Relaxed structures from a DFT study of the aqueous cleavage of the Si-N bond of SiF3-NHSiH3 (a cluster model of silicon nitride) by HF with H3PO4; 3 further explicit waters, its parts already together

They can include metastable forms and fragments. Learned potentials proposed many of the starting structures.

The reactants' complex (4 F, 14 H, 1 N, 7 O, 1 P and 2 Si atoms, singlet), relaxed in B3LYP-D4 in a continuum of water:
29
pbc="F F F"
F 3.805 1.196 -2.075
Si 2.307 0.996 -1.554
F 1.814 2.497 -1.335
F 1.492 0.404 -2.783
N 2.227 0.008 -0.217
Si 3.05 0.146 1.317
F 0.44 -2.329 -0.791
O -0.804 1.03 -0.823
P -1.793 0.206 -1.702
O -1.443 -1.246 -1.804
O -1.708 0.825 -3.147
O -3.252 0.459 -1.219
O -3.579 0.395 1.303
O -0.063 -2.06 1.914
O -0.865 0.478 1.683
H 1.568 -0.776 -0.306
H 2.118 0.528 2.404
H 4.075 1.203 1.15
H 3.686 -1.146 1.666
H 0.186 -2.28 0.994
H -0.784 0.821 0.182
H -0.36 -1.858 -1.231
H -1.957 1.763 -3.225
H -3.421 0.404 -0.198
H -3.936 -0.449 1.621
H 0.715 -2.274 2.451
H -0.507 -0.44 1.846
H -0.373 1.077 2.266
H -2.641 0.422 1.614

The products' complex (4 F, 14 H, 1 N, 7 O, 1 P and 2 Si atoms, singlet), relaxed in B3LYP-D4 in a continuum of water:
29
pbc="F F F"
F -0.781 -3.878 0.719
Si -0.46 -2.286 0.675
F -1.458 -2.071 -0.659
F 0.514 -2.41 2.059
N -2.698 0.694 -0.073
Si -3.181 0.245 -1.794
F -1.477 -1.323 1.544
O 0.022 1.621 0.184
P 0.893 1.76 -1.127
O 0.914 0.344 -1.816
O 2.366 2.102 -0.684
O 0.358 2.795 -2.031
O 3.587 0.299 0.823
O 0.832 -1.715 -0.218
O 1.189 0.506 2.207
H -3.393 1.301 0.383
H -4.085 -0.91 -1.672
H -1.938 -0.031 -2.525
H -3.872 1.447 -2.298
H -1.78 1.186 -0.018
H 0.863 -0.461 -1.209
H -2.58 -0.134 0.535
H 2.853 1.409 -0.144
H 4.425 0.595 1.214
H 3.791 -0.539 0.375
H 0.882 -0.386 2.447
H 1.671 -1.676 0.268
H 2.094 0.366 1.845
H 0.447 1.15 0.99

An intermediate (4 F, 14 H, 1 N, 7 O, 1 P and 2 Si atoms, singlet), relaxed in B3LYP-D4 in a continuum of water:
29
pbc="F F F"
F 1.509 3.122 0.308
Si 0.76 1.625 0.426
F -0.454 2.283 1.43
F 1.679 1.155 1.737
N -0.354 2.124 -1.091
Si -1.682 1.025 -1.651
F 1.863 0.955 -0.688
O -0.991 -2.282 0.202
P -0.161 -1.316 1.092
O -0.814 -1.311 2.482
O -0.139 0.055 0.433
O 1.276 -1.89 1.287
O 0.225 -2.831 -1.981
O -1.703 0.861 3.321
O 2.531 -1.64 -0.973
H -0.754 3.045 -0.873
H -2.364 1.761 -2.742
H -1.076 -0.206 -2.183
H -2.619 0.804 -0.537
H 1.853 -1.878 0.451
H -0.132 -2.302 -2.712
H -1.218 -0.404 2.848
H 0.279 2.307 -1.88
H 1.112 -2.447 -1.793
H -0.554 -2.52 -0.704
H -2.667 0.922 3.22
H -1.325 1.494 2.667
H 3.47 -1.85 -1.087
H 2.449 -0.661 -1.008

An intermediate (4 F, 14 H, 1 N, 7 O, 1 P and 2 Si atoms, singlet), relaxed in B3LYP-D4 in a continuum of water:
29
pbc="F F F"
F -1.896 2.808 0.801
Si -0.973 2.175 -0.462
F 0.376 2.274 0.477
F -1.278 3.495 -1.369
N -1.941 0.73 -0.486
Si -3.624 0.677 0.028
F 0.021 1.58 -1.742
O -0.841 -0.831 1.472
P 0.123 -2.002 1.077
O -0.304 -3.259 1.932
O 1.512 -1.707 1.719
O 0.127 -2.267 -0.391
O 2.523 0.61 1.137
O 3.54 -0.275 -1.252
O 1.199 -0.719 -2.097
H -1.754 0.121 -1.286
H -3.716 0.644 1.504
H -4.184 -0.58 -0.524
H -4.41 1.824 -0.487
H 0.758 -1.354 -1.416
H -1.218 -0.271 0.713
H -1.113 -3.707 1.627
H 1.911 -0.793 1.516
H 1.806 1.242 0.926
H 3.051 1.024 1.838
H 4.051 -1.089 -1.117
H 3.332 0.064 -0.348
H 2.184 -0.572 -1.787
H 0.739 0.159 -2.002

An intermediate (4 F, 14 H, 1 N, 7 O, 1 P and 2 Si atoms, singlet), relaxed in B3LYP-D4 in a continuum of water:
29
pbc="F F F"
F 0.263 2.829 -0.559
Si -0.833 1.661 -1.052
F -1.564 1.709 0.396
F -1.475 2.621 -2.184
N -2.026 0.245 -1.553
Si -3.723 0.245 -0.912
F 0.391 0.702 -1.512
O -0.882 -2.203 -0.75
P -0.048 -2.181 0.478
O -0.495 -3.403 1.392
O -0.26 -0.854 1.27
O 1.486 -2.408 0.288
O 2.58 1.805 0.632
O 1.587 0.237 2.635
O 3.081 -0.616 -0.57
H -2.042 0.201 -2.581
H -4.505 -0.656 -1.785
H -4.233 1.627 -0.98
H -3.661 -0.266 0.468
H 3.005 -0.509 -1.53
H -1.585 -0.666 -1.271
H -0.004 -3.498 2.227
H 0.51 -0.473 1.839
H 1.847 2.301 0.215
H 3.293 2.447 0.771
H 2.281 -0.382 2.912
H 2.018 0.843 1.983
H 2.075 -1.643 -0.074
H 2.919 0.284 -0.193

An intermediate (4 F, 14 H, 1 N, 7 O, 1 P and 2 Si atoms, singlet), relaxed in B3LYP-D4 in a continuum of water:
29
pbc="F F F"
F -0.537 1.756 2.055
Si -1.257 0.95 0.78
F -2.808 1.245 1.321
F -1.19 -0.54 1.582
N -1.327 2.634 -0.192
Si 0.136 3.246 -1.072
F -1.829 0.19 -0.64
O -1.332 -2.295 -1.41
P 0.228 -2.456 -1.591
O 0.901 -1.131 -1.693
O 0.414 -3.406 -2.834
O 0.769 -3.39 -0.468
O 0.438 0.692 0.108
O 2.379 0.11 1.708
O 0.891 -2.242 1.844
H -2.112 2.572 -0.853
H -0.249 4.57 -1.611
H 1.234 3.392 -0.101
H 0.433 2.314 -2.173
H 2.041 -0.788 1.928
H -1.608 -1.389 -1.118
H -1.628 3.346 0.486
H 0.095 -3.051 -3.683
H 1.195 0.566 0.776
H 0.583 0.007 -0.62
H 0.082 -1.682 1.855
H 2.403 0.589 2.551
H 0.817 -2.841 2.604
H 0.835 -2.969 0.461

An intermediate (4 F, 14 H, 1 N, 7 O, 1 P and 2 Si atoms, singlet), relaxed in B3LYP-D4 in a continuum of water:
29
pbc="F F F"
F -1.163 -1.297 -1.624
Si 0.056 -0.213 -1.83
F -0.225 -0.199 -3.484
F -0.469 1.344 -1.714
N 1.704 -0.614 -1.986
Si 2.935 -0.759 -0.77
F 1.116 2.454 2.121
O 0.462 -0.05 2.475
P -0.305 -0.711 1.288
O -0.072 -2.218 1.518
O 0.279 -0.182 -0.012
O -1.827 -0.462 1.382
O -0.39 3.116 0.349
O -0.966 -3.789 -0.26
O -2.754 1.868 1.126
H -0.283 2.545 -0.443
H 4.197 -1.055 -1.496
H 3.129 0.489 0.009
H 2.68 -1.863 0.186
H 0.509 2.766 1.364
H 2.028 -0.726 -2.947
H 0.723 0.906 2.361
H -1.802 -4.218 -0.016
H -0.303 4.036 0.047
H -3.394 1.919 0.398
H -1.196 -3.162 -0.97
H -0.46 -2.881 0.822
H -2.007 2.451 0.86
H -2.2 0.505 1.248

An intermediate (4 F, 14 H, 1 N, 7 O, 1 P and 2 Si atoms, singlet), relaxed in B3LYP-D4 in a continuum of water:
29
pbc="F F F"
F 0.754 -1.568 -2.583
Si -0.084 -0.595 -1.593
F -1.016 0.56 -2.245
F -1.375 -1.661 -1.576
N 1.382 0.644 -1.639
Si 2.935 0.15 -0.833
F 1.107 2.006 2.504
O 0.294 -0.272 2.512
P -0.507 -0.949 1.448
O -0.546 -2.474 1.726
O 0.173 -0.696 0.05
O -1.982 -0.472 1.324
O 0.24 2.716 0.005
O -1.712 -3.922 -0.027
O -2.315 1.898 0.492
H 1.039 1.508 -1.165
H 4.027 0.802 -1.584
H 2.871 0.637 0.555
H 3.045 -1.318 -0.901
H 0.64 2.586 0.892
H 1.558 0.92 -2.614
H 0.766 1.054 2.501
H -2.641 -4.11 0.182
H 0.368 3.653 -0.207
H -1.415 2.265 0.294
H -1.736 -3.277 -0.761
H -1.045 -3.074 1.055
H -2.691 2.479 1.171
H -2.134 0.51 1.016
